Relaxed crystal structures

GaTi3O6 (P63/mcm), relaxed in r2SCAN+U:
{"group": "P6_3/mcm", "cell": {"a": 5.208, "c": 12.406}, "sites": [["Ga", "2a", 0, 0, 0.25], ["Ti", "2b", 0, 0, 0], ["Ti", "4d", "1/3", "2/3", 0], ["O", "12k", 0.3425, 0, 0.0794]]}

GaTi3O6 (Pna21), relaxed in r2SCAN+U:
{"group": "Pna2_1", "cell": {"a": 5.294, "b": 8.747, "c": 9.585}, "sites": [["Ga", "4a", 0.1691, 0.1545, 0], ["Ti", "4a", 0.1654, 0.1685, 0.5758], ["Ti", "4a", 0.6613, 0.0256, 0.8035], ["Ti", "4a", 0.8149, 0.1549, 0.2988], ["O", "4a", 0.9744, 0.3243, 0.4224], ["O", "4a", 0.5196, 0.4927, 0.4351], ["O", "4a", 0.676, 0.9861, 0.2039], ["O", "4a", 0.1642, 0.1562, 0.1937], ["O", "4a", 0.8233, 0.1613, 0.6689], ["O", "4a", 0.5, 0.17, 0.943]]}

GaTi3O6 (C2), relaxed in r2SCAN+U:
{"group": "C2", "cell": {"a": 8.943, "b": 5.082, "c": 9.712, "beta": 107.2}, "sites": [["Ga", "4c", 0.0472, 0, 0.1535], ["Ti", "4c", 0.0566, 0.5083, 0.6538], ["Ti", "4c", 0.1984, 0.0063, 0.6004], ["Ti", "4c", 0.1976, 0.4973, 0.0935], ["O", "2a", 0, 0.279, 0], ["O", "2b", 0, 0.8271, 0.5], ["O", "4c", 0.0931, 0.6611, 0.252], ["O", "4c", 0.0988, 0.1478, 0.7569], ["O", "4c", 0.1474, 0.8348, 0.0005], ["O", "4c", 0.1484, 0.3609, 0.5002], ["O", "4c", 0.2369, 0.193, 0.2444]]}

GaTi3O6 (Pmma), relaxed in r2SCAN+U:
{"group": "Pmma", "cell": {"a": 3.763, "b": 3.801, "c": 68.298}, "sites": [["Ti", "2e", 0.25, 0, 0.0177], ["O", "2e", 0.75, 0, 0.0115], ["O", "2f", 0.25, 0.5, 0.0237], ["Ti", "2f", 0.25, 0.5, 0.0526], ["O", "2e", 0.25, 0, 0.0467], ["O", "2f", 0.75, 0.5, 0.0589], ["Ti", "2f", 0.75, 0.5, 0.0881], ["O", "2f", 0.25, 0.5, 0.0819], ["O", "2e", 0.75, 0, 0.0941], ["Ti", "2e", 0.75, 0, 0.123], ["O", "2f", 0.75, 0.5, 0.1171], ["O", "2e", 0.25, 0, 0.1293], ["Ti", "2e", 0.25, 0, 0.1585], ["O", "2e", 0.75, 0, 0.1524], ["O", "2f", 0.25, 0.5, 0.1645], ["Ti", "2f", 0.25, 0.5, 0.1934], ["O", "2e", 0.25, 0, 0.1875], ["O", "2f", 0.75, 0.5, 0.1997], ["Ti", "2f", 0.75, 0.5, 0.2289], ["O", "2f", 0.25, 0.5, 0.2228], ["O", "2e", 0.75, 0, 0.2349], ["Ti", "2e", 0.75, 0, 0.2637], ["O", "2f", 0.75, 0.5, 0.258], ["O", "2e", 0.25, 0, 0.2701], ["Ti", "2e", 0.25, 0, 0.2991], ["O", "2e", 0.75, 0, 0.2932], ["O", "2f", 0.25, 0.5, 0.3054], ["Ti", "2f", 0.25, 0.5, 0.334], ["O", "2e", 0.25, 0, 0.3284], ["O", "2f", 0.75, 0.5, 0.3406], ["Ti", "2f", 0.75, 0.5, 0.3694], ["O", "2f", 0.25, 0.5, 0.3637], ["O", "2e", 0.75, 0, 0.376], ["Ti", "2e", 0.75, 0, 0.4037], ["O", "2f", 0.75, 0.5, 0.3989], ["O", "2e", 0.25, 0, 0.4124], ["Ga", "2e", 0.25, 0, 0.4417], ["Ga", "2f", 0.75, 0.5, 0.4517], ["Ga", "2e", 0.75, 0, 0.4843], ["Ga", "2f", 0.25, 0.5, 0.4826]]}

GaTi3O6 (C2/m), relaxed in r2SCAN+U:
{"group": "C2/m", "cell": {"a": 10.279, "b": 3.781, "c": 51.706, "beta": 100.18}, "sites": [["Ti", "4i", 0.9485, 0, 0.0259], ["Ti", "4i", 0.1445, 0, 0.0952], ["Ti", "4i", 0.3408, 0, 0.1646], ["Ti", "4i", 0.5375, 0, 0.2339], ["Ti", "4i", 0.7348, 0, 0.3033], ["Ti", "4i", 0.9329, 0, 0.3729], ["Ti", "4i", 0.2476, 0, 0.0434], ["Ti", "4i", 0.4436, 0, 0.1127], ["Ti", "4i", 0.6397, 0, 0.182], ["Ti", "4i", 0.8361, 0, 0.2512], ["Ti", "4i", 1.0326, 0, 0.3202], ["Ti", "4i", 0.2286, 0, 0.3894], ["O", "4i", 0.1154, 0, 0.0117], ["O", "4i", 0.3116, 0, 0.0811], ["O", "4i", 0.5079, 0, 0.1505], ["O", "4i", 0.7046, 0, 0.2198], ["O", "4i", 0.902, 0, 0.2892], ["O", "4i", 0.1013, 0, 0.3586], ["O", "4i", 0.7822, 0, 0.0405], ["O", "4i", 0.9784, 0, 0.1099], ["O", "4i", 0.1747, 0, 0.1793], ["O", "4i", 0.3714, 0, 0.2487], ["O", "4i", 0.5689, 0, 0.3182], ["O", "4i", 0.7726, 0, 0.3906], ["O", "4i", 0.414, 0, 0.0289], ["O", "4i", 0.6102, 0, 0.0983], ["O", "4i", 0.8066, 0, 0.1677], ["O", "4i", 1.0035, 0, 0.2371], ["O", "4i", 0.2011, 0, 0.3065], ["O", "4i", 0.3965, 0, 0.3756], ["O", "4i", 0.0808, 0, 0.0577], ["O", "4i", 0.277, 0, 0.1271], ["O", "4i", 0.4735, 0, 0.1965], ["O", "4i", 0.6707, 0, 0.266], ["O", "4i", 0.8687, 0, 0.3355], ["O", "4i", 1.0682, 0, 0.4044], ["Ga", "4i", 1.0794, 0, 0.4415], ["Ga", "4i", 0.3596, 0, 0.4465], ["Ga", "4i", 0.6166, 0, 0.478], ["Ga", "4i", 0.8831, 0, 0.4838]]}

GaTi3O6 (Pmn21), relaxed in r2SCAN+U:
{"group": "Pmn2_1", "cell": {"a": 2.957, "b": 68.491, "c": 4.593}, "sites": [["Ti", "2a", 0, 0.0168, 0.0021], ["Ti", "2a", 0.5, 0.0504, 0.5021], ["Ti", "2a", 0, 0.0841, 0.002], ["Ti", "2a", 0.5, 0.1177, 0.5021], ["Ti", "2a", 0, 0.1513, 0.0018], ["Ti", "2a", 0.5, 0.185, 0.5019], ["Ti", "2a", 0, 0.2186, 0.0013], ["Ti", "2a", 0.5, 0.2523, 0.5012], ["Ti", "2a", 0, 0.2858, 0], ["Ti", "2a", 0.5, 0.3196, 0.5001], ["Ti", "2a", 0, 0.3527, 0.0014], ["Ti", "2a", 0.5, 0.3856, 0.5064], ["O", "2a", 0.5, 0.0037, 0.1981], ["O", "2a", 0.5, 0.0299, 0.8061], ["O", "2a", 0, 0.0374, 0.3061], ["O", "2a", 0, 0.0636, 0.6982], ["O", "2a", 0.5, 0.071, 0.1982], ["O", "2a", 0.5, 0.0972, 0.8062], ["O", "2a", 0, 0.1047, 0.3062], ["O", "2a", 0, 0.1308, 0.6983], ["O", "2a", 0.5, 0.1383, 0.1983], ["O", "2a", 0.5, 0.1645, 0.8064], ["O", "2a", 0, 0.1719, 0.3065], ["O", "2a", 0, 0.1981, 0.6988], ["O", "2a", 0.5, 0.2056, 0.199], ["O", "2a", 0.5, 0.2318, 0.8071], ["O", "2a", 0, 0.2392, 0.3073], ["O", "2a", 0, 0.2654, 0.7003], ["O", "2a", 0.5, 0.2729, 0.2011], ["O", "2a", 0.5, 0.299, 0.8081], ["O", "2a", 0, 0.3067, 0.3066], ["O", "2a", 0, 0.3327, 0.7035], ["O", "2a", 0.5, 0.3407, 0.2132], ["O", "2a", 0.5, 0.3674, 0.785], ["O", "2a", 0, 0.376, 0.2714], ["O", "2a", 0, 0.4028, 0.6247], ["Ga", "2a", 0, 0.4312, 0.6538], ["Ga", "2a", 0.5, 0.4418, 0.152], ["Ga", "2a", 0, 0.475, 0.1411], ["Ga", "2a", 0.5, 0.4862, 0.6415]]}

GaTi3O6 (P-1), relaxed in r2SCAN+U:
{"group": "P-1", "cell": {"a": 10.714, "b": 8.623, "c": 8.931, "alpha": 58.11, "beta": 89.15, "gamma": 49.64}, "sites": [["Ga", "2i", 0.0859, 0.014, 0.0718], ["Ga", "2i", 0.9487, 0.999, 0.3511], ["Ti", "2i", 0.1877, 0.3537, 0.827], ["Ti", "2i", 0.1856, 0.3407, 0.1498], ["Ti", "2i", 0.1772, 0.361, 0.4841], ["Ti", "2i", 0.4922, 0.6981, 0.6533], ["Ti", "2i", 0.489, 0.7034, 0.9751], ["Ti", "2i", 0.5143, 0.6632, 0.3428], ["O", "2i", 0.9889, 0.3588, 0.8293], ["O", "2i", 0.9821, 0.3759, 0.1422], ["O", "2i", 0.9854, 0.361, 0.4909], ["O", "2i", 0.6497, 0.2785, 0.8563], ["O", "2i", 0.6511, 0.2842, 0.1854], ["O", "2i", 0.6365, 0.2949, 0.5217], ["O", "2i", 0.3566, 0.3776, 0.8139], ["O", "2i", 0.3492, 0.3764, 0.1382], ["O", "2i", 0.3417, 0.3908, 0.4748], ["O", "2i", 0.3125, 0.094, 0.4528], ["O", "2i", 0.3159, 0.0862, 0.7846], ["O", "2i", 0.3184, 0.0691, 0.1333]]}

GaTi4O8 (Cm), relaxed in r2SCAN+U:
{"group": "Cm", "cell": {"a": 14.311, "b": 2.948, "c": 9.885, "beta": 132.28}, "sites": [["Ga", "2a", 0, 0, 0], ["Ti", "2a", 0.1049, 0, 0.7516], ["Ti", "2a", 0.2993, 0, 0.4703], ["Ti", "2a", 0.5833, 0, 0.4051], ["Ti", "2a", 0.7807, 0, 0.1241], ["O", "2a", 0.092, 0, 0.5489], ["O", "2a", 0.1068, 0, 0.2878], ["O", "2a", 0.1493, 0, 0.0026], ["O", "2a", 0.4028, 0, 0.2138], ["O", "2a", 0.4812, 0, 0.6585], ["O", "2a", 0.7225, 0, 0.8732], ["O", "2a", 0.7766, 0, 0.5707], ["O", "2a", 0.7955, 0, 0.3319]]}

GaTi3O6 (P-1), relaxed in r2SCAN+U:
{"group": "P-1", "cell": {"a": 7.902, "b": 3.809, "c": 9.411, "alpha": 90.49, "beta": 117.91, "gamma": 75.8}, "sites": [["Ga", "2i", 0.0709, 0.2729, 0.1354], ["Ti", "2i", 0.1923, 0.8918, 0.4969], ["Ti", "2i", 0.3203, 0.8458, 0.8824], ["Ti", "2i", 0.4707, 0.7521, 0.2644], ["O", "2i", 0.2574, 0.3728, 0.5407], ["O", "2i", 0.3973, 0.3079, 0.8907], ["O", "2i", 0.5388, 0.2284, 0.2761], ["O", "2i", 0.0747, 0.973, 0.6533], ["O", "2i", 0.2364, 0.9181, 0.0564], ["O", "2i", 0.303, 0.8641, 0.3527]]}

GaTi3O6 (I-42d), relaxed in r2SCAN+U:
{"group": "I-42d", "cell": {"a": 6.013, "c": 25.702}, "sites": [["Ga", "8c", 0, 0, 0.1687], ["Ti", "8d", 0.4969, 0.25, 0.125], ["Ti", "16e", 0.0012, 0.2437, 0.293], ["O", "16e", 0.0019, 0.7495, 0.3755], ["O", "16e", 0.0085, 0.2409, 0.0397], ["O", "16e", 0.0161, 0.7163, 0.5497]]}

GaTi3O6 (Pmma), relaxed in r2SCAN+U:
{"group": "Pmma", "cell": {"a": 6.505, "b": 2.965, "c": 47.249}, "sites": [["Ti", "2e", 0.25, 0, 0.0341], ["Ti", "2f", 0.75, 0.5, 0.0348], ["Ti", "2e", 0.75, 0, 0.1035], ["Ti", "2f", 0.25, 0.5, 0.1026], ["Ti", "2e", 0.25, 0, 0.1715], ["Ti", "2f", 0.75, 0.5, 0.1724], ["Ti", "2e", 0.75, 0, 0.2414], ["Ti", "2f", 0.25, 0.5, 0.2397], ["Ti", "2e", 0.25, 0, 0.3086], ["Ti", "2f", 0.75, 0.5, 0.3103], ["Ti", "2e", 0.75, 0, 0.3801], ["Ti", "2f", 0.25, 0.5, 0.3765], ["O", "4i", 0.5547, 0, 0.0345], ["O", "4i", 0.0548, 0, 0.1033], ["O", "4i", 0.5545, 0, 0.1724], ["O", "4i", 0.0548, 0, 0.2412], ["O", "4i", 0.554, 0, 0.3107], ["O", "4i", 0.0566, 0, 0.3806], ["O", "2f", 0.25, 0.5, 0.0074], ["O", "2f", 0.25, 0.5, 0.0613], ["O", "2f", 0.75, 0.5, 0.0766], ["O", "2f", 0.75, 0.5, 0.1305], ["O", "2f", 0.25, 0.5, 0.1453], ["O", "2f", 0.25, 0.5, 0.199], ["O", "2f", 0.75, 0.5, 0.2146], ["O", "2f", 0.75, 0.5, 0.2687], ["O", "2f", 0.25, 0.5, 0.283], ["O", "2f", 0.25, 0.5, 0.3368], ["O", "2f", 0.75, 0.5, 0.3535], ["O", "2f", 0.75, 0.5, 0.4078], ["Ga", "2f", 0.75, 0.5, 0.448], ["Ga", "2f", 0.25, 0.5, 0.4363], ["Ga", "4i", 0.0345, 0, 0.4742]]}

GaTi3O6 (P1), relaxed in r2SCAN+U:
{"group": "P1", "cell": {"a": 5.094, "b": 5.098, "c": 11.232, "alpha": 89.74, "beta": 77.12, "gamma": 60.15}, "sites": [["Ga", "1a", 0, 0, 0], ["Ga", "1a", 0.1552, 0.923, 0.779], ["Ti", "1a", 0.2134, 0.3804, 0.1854], ["Ti", "1a", 0.4111, 0.7797, 0.4138], ["Ti", "1a", 0.5632, 0.7172, 0.1494], ["Ti", "1a", 0.5824, 0.2024, 0.6291], ["Ti", "1a", 0.7592, 0.1103, 0.3647], ["Ti", "1a", 0.9564, 0.5194, 0.5942], ["O", "1a", 0.1775, 0.0508, 0.2872], ["O", "1a", 0.2111, 0.558, 0.7063], ["O", "1a", 0.2836, 0.6882, 0.0767], ["O", "1a", 0.3817, 0.1615, 0.4952], ["O", "1a", 0.4669, 0.4474, 0.2786], ["O", "1a", 0.5429, 0.8961, 0.7036], ["O", "1a", 0.6168, 0.0178, 0.0727], ["O", "1a", 0.6774, 0.4605, 0.4978], ["O", "1a", 0.7829, 0.7449, 0.2785], ["O", "1a", 0.8754, 0.2322, 0.6987], ["O", "1a", 0.95, 0.3595, 0.0785], ["O", "1a", 0.9756, 0.8407, 0.4996]]}

GaTi3O6 (P1), relaxed in r2SCAN+U:
{"group": "P1", "cell": {"a": 5.086, "b": 5.094, "c": 21.888, "alpha": 83.44, "beta": 89.5, "gamma": 60.06}, "sites": [["Ga", "1a", 0, 0, 0], ["Ga", "1a", 0.0357, 0.9367, 0.1106], ["Ga", "1a", 0.0815, 0.8312, 0.2789], ["Ga", "1a", 0.1183, 0.7489, 0.3895], ["Ti", "1a", 0.1775, 0.605, 0.5731], ["Ti", "1a", 0.2049, 0.5364, 0.706], ["Ti", "1a", 0.2881, 0.3914, 0.908], ["Ti", "1a", 0.3913, 0.2187, 0.1921], ["Ti", "1a", 0.4831, 0.0279, 0.465], ["Ti", "1a", 0.521, 0.9354, 0.5968], ["Ti", "1a", 0.5749, 0.7899, 0.7933], ["Ti", "1a", 0.6509, 0.6989, 0.9244], ["Ti", "1a", 0.7259, 0.549, 0.1975], ["Ti", "1a", 0.8081, 0.3445, 0.4818], ["Ti", "1a", 0.8831, 0.2033, 0.6832], ["Ti", "1a", 0.9232, 0.1195, 0.8162], ["O", "1a", 0.0452, 0.2586, 0.1468], ["O", "1a", 0.072, 0.509, 0.2426], ["O", "1a", 0.1276, 0.0576, 0.4298], ["O", "1a", 0.1914, 0.286, 0.5302], ["O", "1a", 0.1973, 0.1609, 0.749], ["O", "1a", 0.2068, 0.8737, 0.6364], ["O", "1a", 0.3067, 0.7416, 0.8607], ["O", "1a", 0.3227, 0.026, 0.9601], ["O", "1a", 0.3901, 0.5692, 0.1469], ["O", "1a", 0.4164, 0.8539, 0.2427], ["O", "1a", 0.4619, 0.3841, 0.4258], ["O", "1a", 0.51, 0.2672, 0.643], ["O", "1a", 0.5133, 0.6632, 0.5299], ["O", "1a", 0.5958, 0.4729, 0.7497], ["O", "1a", 0.6081, 0.0563, 0.8567], ["O", "1a", 0.6489, 0.3575, 0.9621], ["O", "1a", 0.7007, 0.9139, 0.1469], ["O", "1a", 0.7273, 0.1984, 0.2427], ["O", "1a", 0.789, 0.9876, 0.5321], ["O", "1a", 0.7935, 0.7218, 0.4276], ["O", "1a", 0.8971, 0.5696, 0.6399], ["O", "1a", 0.904, 0.8538, 0.7495], ["O", "1a", 0.9181, 0.4583, 0.8584], ["O", "1a", 0.9799, 0.6918, 0.9632]]}

GaTi3O6 (P-1), relaxed in r2SCAN+U:
{"group": "P-1", "cell": {"a": 3.762, "b": 3.796, "c": 68.633, "alpha": 90.02, "beta": 91.33, "gamma": 89.93}, "sites": [["Ti", "2i", 0.2575, 0.0001, 0.0177], ["O", "2i", 0.7549, 0.0001, 0.0115], ["O", "2i", 0.26, 0.5002, 0.0236], ["Ti", "2i", 0.2723, 0.5003, 0.0525], ["O", "2i", 0.2697, 0.0003, 0.0465], ["O", "2i", 0.7749, 0.5004, 0.0587], ["Ti", "2i", 0.7872, 0.5006, 0.0878], ["O", "2i", 0.2846, 0.5006, 0.0816], ["O", "2i", 0.7898, 0.0006, 0.0938], ["Ti", "2i", 0.802, 0.0008, 0.1226], ["O", "2i", 0.7995, 0.5008, 0.1167], ["O", "2i", 0.3046, 0.0009, 0.1289], ["Ti", "2i", 0.317, 0.0011, 0.158], ["O", "2i", 0.8144, 0.001, 0.1518], ["O", "2i", 0.3195, 0.5011, 0.164], ["Ti", "2i", 0.3317, 0.5013, 0.1928], ["O", "2i", 0.3292, 0.0012, 0.1869], ["O", "2i", 0.8344, 0.5013, 0.1991], ["Ti", "2i", 0.8467, 0.5015, 0.2281], ["O", "2i", 0.3441, 0.5015, 0.222], ["O", "2i", 0.8493, 0.0016, 0.2342], ["Ti", "2i", 0.8615, 0.0017, 0.2629], ["O", "2i", 0.859, 0.5017, 0.2571], ["O", "2i", 0.3642, 0.0018, 0.2693], ["Ti", "2i", 0.3764, 0.0019, 0.2982], ["O", "2i", 0.8739, 0.0019, 0.2922], ["O", "2i", 0.3791, 0.502, 0.3044], ["Ti", "2i", 0.3912, 0.5021, 0.3329], ["O", "2i", 0.3888, 0.0021, 0.3273], ["O", "2i", 0.894, 0.5022, 0.3395], ["Ti", "2i", 0.9062, 0.5025, 0.3682], ["O", "2i", 0.4038, 0.5022, 0.3625], ["O", "2i", 0.9092, 0.0023, 0.3748], ["Ti", "2i", 0.9215, 0.0008, 0.4025], ["O", "2i", 0.9181, 0.503, 0.3974], ["O", "2i", 0.424, 0.0067, 0.411], ["Ga", "2i", 0.4444, 0.0617, 0.4396], ["Ga", "2i", 0.9423, 0.551, 0.4479], ["Ga", "2i", 0.8705, 0.3455, 0.4842], ["Ga", "2i", 0.3718, 0.8547, 0.4785]]}

GaTi3O6 (Pm), relaxed in r2SCAN+U:
{"group": "Pm", "cell": {"a": 4.6, "b": 2.973, "c": 67.258, "beta": 90.63}, "sites": [["Ti", "1b", 0.5, 0.5, 0], ["O", "1a", 0.7166, 0, 0.0085], ["Ti", "1a", 0.0033, 0, 0.0326], ["O", "1b", 0.1993, 0.5, 0.0177], ["O", "1b", 0.7941, 0.5, 0.0439], ["Ti", "1b", 0.5035, 0.5, 0.0666], ["O", "1a", 0.3008, 0, 0.0523], ["O", "1a", 0.7046, 0, 0.0786], ["Ti", "1a", 0.0143, 0, 0.1007], ["O", "1b", 0.2053, 0.5, 0.0865], ["O", "1b", 0.8144, 0.5, 0.1131], ["Ti", "1b", 0.5161, 0.5, 0.1347], ["O", "1a", 0.3167, 0, 0.1208], ["O", "1a", 0.714, 0, 0.1474], ["Ti", "1a", 0.0242, 0, 0.1688], ["O", "1b", 0.2153, 0.5, 0.1549], ["O", "1b", 0.8286, 0.5, 0.1816], ["Ti", "1b", 0.5273, 0.5, 0.2029], ["O", "1a", 0.33, 0, 0.1891], ["O", "1a", 0.725, 0, 0.2158], ["Ti", "1a", 0.0346, 0, 0.237], ["O", "1b", 0.2263, 0.5, 0.2233], ["O", "1b", 0.8407, 0.5, 0.2499], ["Ti", "1b", 0.5383, 0.5, 0.2711], ["O", "1a", 0.3418, 0, 0.2574], ["O", "1a", 0.7359, 0, 0.2841], ["Ti", "1a", 0.0453, 0, 0.3052], ["O", "1b", 0.2372, 0.5, 0.2915], ["O", "1b", 0.852, 0.5, 0.3182], ["Ti", "1b", 0.5493, 0.5, 0.3393], ["O", "1a", 0.353, 0, 0.3257], ["O", "1a", 0.7468, 0, 0.3524], ["Ti", "1a", 0.0562, 0, 0.3734], ["O", "1b", 0.2481, 0.5, 0.3598], ["O", "1b", 0.863, 0.5, 0.3865], ["Ti", "1b", 0.5603, 0.5, 0.4075], ["O", "1a", 0.364, 0, 0.3939], ["O", "1a", 0.7577, 0, 0.4206], ["Ti", "1a", 0.0671, 0, 0.4416], ["O", "1b", 0.259, 0.5, 0.428], ["O", "1b", 0.874, 0.5, 0.4547], ["Ti", "1b", 0.5713, 0.5, 0.4758], ["O", "1a", 0.375, 0, 0.4621], ["O", "1a", 0.7686, 0, 0.4888], ["Ti", "1a", 0.0781, 0, 0.5099], ["O", "1b", 0.27, 0.5, 0.4963], ["O", "1b", 0.8849, 0.5, 0.523], ["Ti", "1b", 0.5822, 0.5, 0.544], ["O", "1a", 0.3859, 0, 0.5304], ["O", "1a", 0.7795, 0, 0.5571], ["Ti", "1a", 0.0891, 0, 0.5781], ["O", "1b", 0.2809, 0.5, 0.5645], ["O", "1b", 0.8958, 0.5, 0.5912], ["Ti", "1b", 0.5933, 0.5, 0.6122], ["O", "1a", 0.3968, 0, 0.5986], ["O", "1a", 0.7905, 0, 0.6253], ["Ti", "1a", 0.1001, 0, 0.6464], ["O", "1b", 0.2918, 0.5, 0.6327], ["O", "1b", 0.9065, 0.5, 0.6594], ["Ti", "1b", 0.6045, 0.5, 0.6805], ["O", "1a", 0.4074, 0, 0.6669], ["O", "1a", 0.8015, 0, 0.6935], ["Ti", "1a", 0.1113, 0, 0.7146], ["O", "1b", 0.3031, 0.5, 0.701], ["O", "1b", 0.9163, 0.5, 0.7276], ["Ti", "1b", 0.6163, 0.5, 0.7487], ["O", "1a", 0.4166, 0, 0.7352], ["O", "1a", 0.8141, 0, 0.7617], ["Ti", "1a", 0.1227, 0, 0.7829], ["O", "1b", 0.3181, 0.5, 0.7696], ["O", "1b", 0.9273, 0.5, 0.7959], ["O", "1a", 0.4128, 0, 0.8043], ["Ga", "1b", 0.615, 0.5, 0.814], ["Ga", "1b", 0.688, 0.5, 0.8498], ["Ga", "1a", 0.2866, 0, 0.8654], ["Ga", "1b", 0.9288, 0.5, 0.8841], ["Ga", "1a", 0.3061, 0, 0.9302], ["Ga", "1b", 0.7976, 0.5, 0.9198], ["Ga", "1a", 0.2853, 0, 0.9687], ["Ga", "1b", 0.7921, 0.5, 0.9589]]}

GaTi3O6 (Cmmm), relaxed in r2SCAN+U:
{"group": "Cmmm", "cell": {"a": 3.723, "b": 71.163, "c": 3.794}, "sites": [["Ga", "4i", 0, 0.0177, 0], ["Ga", "4j", 0, 0.4731, 0.5], ["Ti", "4i", 0, 0.0965, 0], ["Ti", "4i", 0, 0.2327, 0], ["Ti", "4i", 0, 0.3689, 0], ["Ti", "4j", 0, 0.0634, 0.5], ["Ti", "4j", 0, 0.1992, 0.5], ["Ti", "4j", 0, 0.3354, 0.5], ["O", "4i", 0, 0.0685, 0], ["O", "4i", 0, 0.1245, 0], ["O", "4i", 0, 0.2049, 0], ["O", "4i", 0, 0.261, 0], ["O", "4i", 0, 0.3414, 0], ["O", "4i", 0, 0.3976, 0], ["O", "4j", 0, 0.0902, 0.5], ["O", "4j", 0, 0.1707, 0.5], ["O", "4j", 0, 0.2269, 0.5], ["O", "4j", 0, 0.3072, 0.5], ["O", "4j", 0, 0.3634, 0.5], ["O", "4j", 0, 0.4448, 0.5]]}
